Relaxed structures: R-3m As(0001) on I4/m Nb21S8(100)

9 cells of As(0001) on 2 of Nb21S8(100), with [10-10] along [001]; the film is strained by +3.0% and −0.9% in the plane and −2.2% along its normal. The learned potential PET-MAD placed the film on the substrate, for up to three pairs of terminations. DFT then relaxed up to 6 Å on each side of the interface, with the rest of the substrate held and the rest of the film rigid, and the same atoms of each slab alone.

The interface (As72Nb84S32), relaxed in r2SCAN+rVV10:
188
Lattice="-6.7184 0 0 -3.3592 -16.8004 0 0 0 43.2" pbc="T T F"
S -5.033 -2.315 6.759
S -1.674 -2.315 6.759
Nb -6.713 -0.393 6.846
Nb -3.354 -0.393 6.846
Nb -8.389 -11.539 7.282
Nb -5.03 -11.539 7.282
Nb -8.39 -14.987 7.387
Nb -5.031 -14.987 7.387
Nb -5.033 -4.871 7.598
Nb -1.674 -4.871 7.598
S -5.041 -7.372 7.937
S -1.682 -7.372 7.937
S -6.713 -13.234 8.031
S -3.354 -13.234 8.031
Nb -6.717 -9.321 8.283
Nb -3.358 -9.321 8.283
Nb -6.711 -3.038 8.518
Nb -3.352 -3.038 8.518
Nb -5.037 -0.842 9.061
Nb -1.678 -0.842 9.061
S -8.398 -10.759 9.46
S -5.039 -10.759 9.46
Nb -6.72 -6.117 9.457
Nb -3.361 -6.117 9.457
Nb -6.716 -15.427 9.577
Nb -3.357 -15.427 9.577
Nb -8.397 -13.084 10.072
Nb -5.038 -13.084 10.072
Nb -5.039 -8.39 10.379
Nb -1.68 -8.39 10.379
Nb -5.04 -3.776 10.774
Nb -1.681 -3.776 10.774
Nb -6.719 -10.653 11.276
Nb -3.36 -10.653 11.276
Nb -6.72 -1.387 11.292
Nb -3.361 -1.387 11.292
S -5.041 -6.125 11.475
S -1.681 -6.125 11.475
Nb -8.398 -15.967 11.796
Nb -5.039 -15.967 11.796
Nb -6.718 -13.69 12.387
Nb -3.359 -13.69 12.387
S -8.398 -9.477 12.732
S -5.039 -9.477 12.732
Nb -6.718 -7.582 12.683
Nb -3.359 -7.582 12.683
S -6.718 -3.585 12.694
S -3.359 -3.585 12.694
Nb -5.039 -1.961 13.536
Nb -1.68 -1.961 13.536
Nb -8.398 -11.735 13.633
Nb -5.039 -11.735 13.633
Nb -5.039 -5.193 13.761
Nb -1.68 -5.193 13.761
S -8.398 -14.532 14.011
S -5.039 -14.532 14.011
Nb -6.718 -16.476 14.165
Nb -3.359 -16.476 14.165
Nb -8.398 -8.725 15.088
Nb -5.039 -8.725 15.088
S -6.718 -10.668 15.241
S -3.359 -10.668 15.241
Nb -6.718 -3.207 15.491
Nb -3.359 -3.207 15.491
Nb -6.718 -13.465 15.62
Nb -3.359 -13.465 15.62
Nb -6.718 -6.439 15.716
Nb -3.359 -6.439 15.716
S -6.718 -15.724 16.52
S -3.359 -15.724 16.52
S -5.039 -4.815 16.558
S -1.68 -4.815 16.558
Nb -5.039 -0.818 16.569
Nb -1.68 -0.818 16.569
Nb -8.398 -11.51 16.865
Nb -5.039 -11.51 16.865
Nb -6.72 -9.251 17.472
Nb -3.357 -9.251 17.464
S -6.702 -2.286 17.751
S -3.355 -2.285 17.753
Nb -8.392 -14.528 17.989
Nb -5.045 -14.542 17.994
Nb -5.04 -7.05 17.973
Nb -1.68 -7.053 18.002
Nb -6.719 -4.625 18.452
Nb -3.348 -4.628 18.456
Nb -6.726 -16.794 18.852
Nb -6.697 -0.001 18.855
Nb -6.729 -12.104 19.2
Nb -3.36 -12.116 19.184
Nb -1.657 -2.206 19.633
Nb -8.395 -9.744 19.697
Nb -5.055 -9.741 19.693
Nb -5.023 -2.229 19.686
S -3.335 -14.485 19.878
S -6.723 -14.45 19.917
Nb -6.744 -7.563 20.244
Nb -3.341 -7.579 20.217
Nb -5.041 -5.33 20.595
Nb -1.676 -5.297 20.666
Nb -8.344 -16.007 21.023
Nb -5.045 -15.958 20.989
S -8.426 -11.979 21.116
S -5.044 -11.955 21.127
S -6.719 -1.066 21.248
S -3.302 -1.107 21.233
Nb -3.342 -3.461 21.923
Nb -6.669 -3.445 21.865
Nb -3.369 -10.288 21.95
Nb -3.431 -13.579 22.135
Nb -6.789 -10.343 22.098
Nb -6.683 -13.507 22.228
S -3.406 -5.986 22.304
S -6.706 -5.92 22.381
Nb -5.083 -7.827 22.488
Nb -1.663 -7.678 22.793
As -4.831 -15.495 23.503
As -8.178 -16.758 23.672
As -1.476 -2.523 23.877
As -8.661 -9.977 24.031
As -4.905 -10.027 23.982
As -5.042 -3.577 23.966
As -8.542 -13.513 24.124
As -4.814 -13.292 24.386
As -6.882 -11.743 24.492
As -3.677 -1.816 24.822
As -2.035 -5.775 24.979
As -5.368 -7.229 25.07
As -0.064 -0.069 25.12
As -8.2 -15.351 25.646
As -7.763 -7.843 25.666
As -4.352 -5.16 25.833
As -0.876 -3.864 25.867
As -4.106 -8.965 26.163
As -6.211 -9.243 28.084
As -2.905 -3.632 28.115
As -6.338 -16.717 28.206
As -3.011 -14.814 28.233
As -6.358 -12.973 28.203
As -3.006 -11.096 28.237
As -6.365 -1.784 28.228
As -3.015 -7.391 28.274
As -6.361 -5.492 28.252
As -8.586 -16.704 29.49
As -5.226 -14.838 29.49
As -8.586 -12.971 29.49
As -5.226 -11.104 29.49
As -1.867 -9.238 29.49
As -5.226 -7.371 29.49
As -1.867 -5.504 29.49
As -5.226 -3.637 29.49
As -1.867 -1.771 29.49
As -4.106 -16.702 31.719
As -7.465 -14.835 31.719
As -4.106 -12.968 31.719
As -7.465 -11.102 31.719
As -4.106 -9.235 31.719
As -7.465 -7.368 31.719
As -4.106 -5.502 31.719
As -0.746 -3.635 31.719
As -4.106 -1.768 31.719
As -6.335 -16.704 32.979
As -2.975 -14.838 32.979
As -6.335 -12.971 32.979
As -2.975 -11.104 32.979
As -6.335 -9.237 32.979
As -2.975 -7.371 32.979
As -6.335 -5.504 32.979
As -2.975 -3.637 32.979
As -6.335 -1.77 32.979
As -8.519 -16.697 35.219
As -5.16 -14.83 35.219
As -8.519 -12.963 35.219
As -5.16 -11.097 35.219
As -8.519 -9.23 35.219
As -5.16 -7.363 35.219
As -1.8 -5.497 35.219
As -5.16 -3.63 35.219
As -1.801 -1.763 35.219
As -4.029 -16.697 36.495
As -7.388 -14.83 36.495
As -4.029 -12.964 36.495
As -7.388 -11.097 36.495
As -4.029 -9.23 36.495
As -7.388 -7.364 36.495
As -4.029 -5.497 36.495
As -7.388 -3.63 36.495
As -4.029 -1.764 36.495

The strained slab of R-3m As(0001) alone (As72), relaxed in r2SCAN+rVV10:
72
Lattice="-6.7184 0 0 -3.3592 -16.8004 0 0 0 25.6" pbc="T T F"
As -8.504 -16.721 6.906
As -5.145 -14.854 6.906
As -8.504 -12.988 6.906
As -5.145 -11.121 6.906
As -8.504 -9.254 6.906
As -5.145 -7.388 6.906
As -1.786 -5.521 6.906
As -5.145 -3.654 6.906
As -1.786 -1.787 6.906
As -4.014 -16.721 8.184
As -7.373 -14.854 8.184
As -4.014 -12.987 8.184
As -7.373 -11.12 8.184
As -4.014 -9.254 8.184
As -7.373 -7.387 8.184
As -4.014 -5.52 8.184
As -7.373 -3.654 8.184
As -4.014 -1.787 8.184
As -6.205 -16.725 10.425
As -9.564 -14.859 10.425
As -6.205 -12.992 10.425
As -2.846 -11.125 10.425
As -6.205 -9.259 10.425
As -2.846 -7.392 10.425
As -6.205 -5.525 10.425
As -2.846 -3.658 10.425
As -6.205 -1.792 10.425
As -8.431 -16.726 11.689
As -5.071 -14.859 11.689
As -8.431 -12.993 11.689
As -5.071 -11.126 11.689
As -8.431 -9.259 11.689
As -5.071 -7.393 11.689
As -1.712 -5.526 11.689
As -5.071 -3.659 11.689
As -1.712 -1.792 11.689
As -3.951 -16.724 13.919
As -7.31 -14.857 13.919
As -3.951 -12.99 13.919
As -7.31 -11.123 13.919
As -3.951 -9.257 13.919
As -7.31 -7.39 13.919
As -3.951 -5.523 13.919
As -7.31 -3.656 13.919
As -3.951 -1.79 13.919
As -6.179 -16.726 15.179
As -9.539 -14.859 15.179
As -6.179 -12.993 15.179
As -2.82 -11.126 15.179
As -6.179 -9.259 15.179
As -2.82 -7.392 15.179
As -6.179 -5.526 15.179
As -2.82 -3.659 15.179
As -6.179 -1.792 15.179
As -8.364 -16.719 17.419
As -5.005 -14.852 17.419
As -8.364 -12.985 17.419
As -5.005 -11.118 17.419
As -8.364 -9.252 17.419
As -5.005 -7.385 17.419
As -1.645 -5.518 17.419
As -5.005 -3.652 17.419
As -1.645 -1.785 17.419
As -3.874 -16.719 18.694
As -7.233 -14.852 18.694
As -3.874 -12.985 18.694
As -7.233 -11.119 18.694
As -3.874 -9.252 18.694
As -7.233 -7.385 18.694
As -3.874 -5.519 18.694
As -7.233 -3.652 18.694
As -3.874 -1.785 18.694
